Relaxed point defects in BiIrO4 (P21/c)

Each is one defect in a periodic cell, named by the atoms that it adds and removes. Nearby atoms may have rearranged, and its site needn't be the most stable one. Unless it was free, the lattice is the bulk crystal's, which may come from another functional.

One O vacancy (Bi16Ir16O63, net moment 1.2 μB), relaxed in r2SCAN:
95
Lattice="0 10.931 0 -6.319 -5.4655 -7.3505 -2.4439 21.8619 14.7078" pbc="T T T"
O -5.74 -2.515 -6.037
O -5.7 2.926 -6.016
Bi -5.547 1.197 -4.518
Bi -5.56 6.668 -4.532
O -4.382 -0.77 -4.071
O -4.374 4.693 -4.045
O -5.759 2.655 -2.755
O -5.524 8.003 -2.696
O -6.287 5.244 -2.29
O -6.294 10.624 -2.294
O -2.954 3.145 -2.224
Ir -4.653 4.122 -2.182
O -2.835 8.751 -2.236
Ir -4.6 9.619 -2.193
Ir -2.307 1.385 -1.495
Ir -2.458 6.937 -1.526
O -4.021 11.414 -1.489
O -3.844 5.684 -1.29
O -1.262 -0.114 -0.922
Bi -6.192 6.968 -0.802
Bi -6.178 12.383 -0.836
O -4.943 3.367 -0.364
O -4.877 8.893 -0.367
O -2.549 7.302 0.38
O -2.525 12.904 0.376
Bi -1.435 3.934 0.829
Bi -1.41 9.364 0.84
O -6.306 16.392 0.937
O -6.3 10.958 0.951
O -6.91 8.365 1.328
O -6.926 13.815 1.368
O -3.545 4.886 1.548
Ir -5.246 9.438 1.485
O -3.56 10.416 1.477
Ir -5.254 14.876 1.489
Ir -2.93 6.686 2.208
O -4.625 7.651 2.173
Ir -2.907 12.169 2.185
O -4.599 13.127 2.199
O -1.255 11.089 2.317
O -1.254 5.628 2.368
O -1.917 8.235 2.735
O -1.841 13.742 2.657
Bi -6.743 17.582 2.842
Bi -6.776 12.106 2.868
O -5.554 10.173 3.306
O -5.545 15.642 3.302
O -3.192 11.665 4.067
O -3.228 17.13 4.074
Bi -1.99 9.694 4.523
Bi -2.029 15.171 4.502
O -6.907 13.626 4.601
O -6.856 19.036 4.614
O -7.486 16.196 5.042
O -7.549 21.61 5.068
O -4.144 14.14 5.164
Ir -5.837 15.126 5.17
O -4.157 19.618 5.162
Ir -5.857 20.575 5.168
Ir -3.517 12.38 5.883
O -5.206 16.879 5.902
Ir -3.524 17.859 5.894
O -5.236 22.366 5.864
O -1.83 13.42 5.996
O -1.868 18.926 6.038
O -2.5 10.842 6.43
O -2.477 16.33 6.421
Bi -7.365 17.903 6.52
Bi -7.314 23.374 6.508
O -6.124 14.39 6.989
O -6.14 19.851 6.978
O -3.806 18.37 7.761
O -3.804 23.848 7.756
Bi -2.637 14.897 8.209
Bi -2.607 20.328 8.201
O -7.533 21.932 8.267
O -7.496 27.367 8.281
Ir -6.493 20.396 8.819
O -4.799 21.371 8.81
Ir -6.474 25.843 8.85
O -4.776 15.879 8.861
O -5.885 18.623 9.517
Ir -4.187 17.665 9.577
Ir -4.149 23.091 9.564
O -5.848 24.075 9.555
O -2.477 22.059 9.694
O -2.511 16.602 9.762
O -3.173 19.211 10.112
O -3.126 24.68 10.157
O -4.479 22.489 11.4
O -4.631 28.054 11.396
Bi -3.324 26.006 11.822
Bi -3.167 20.59 11.893
O -3.054 24.285 13.254
O -3.116 29.73 13.307
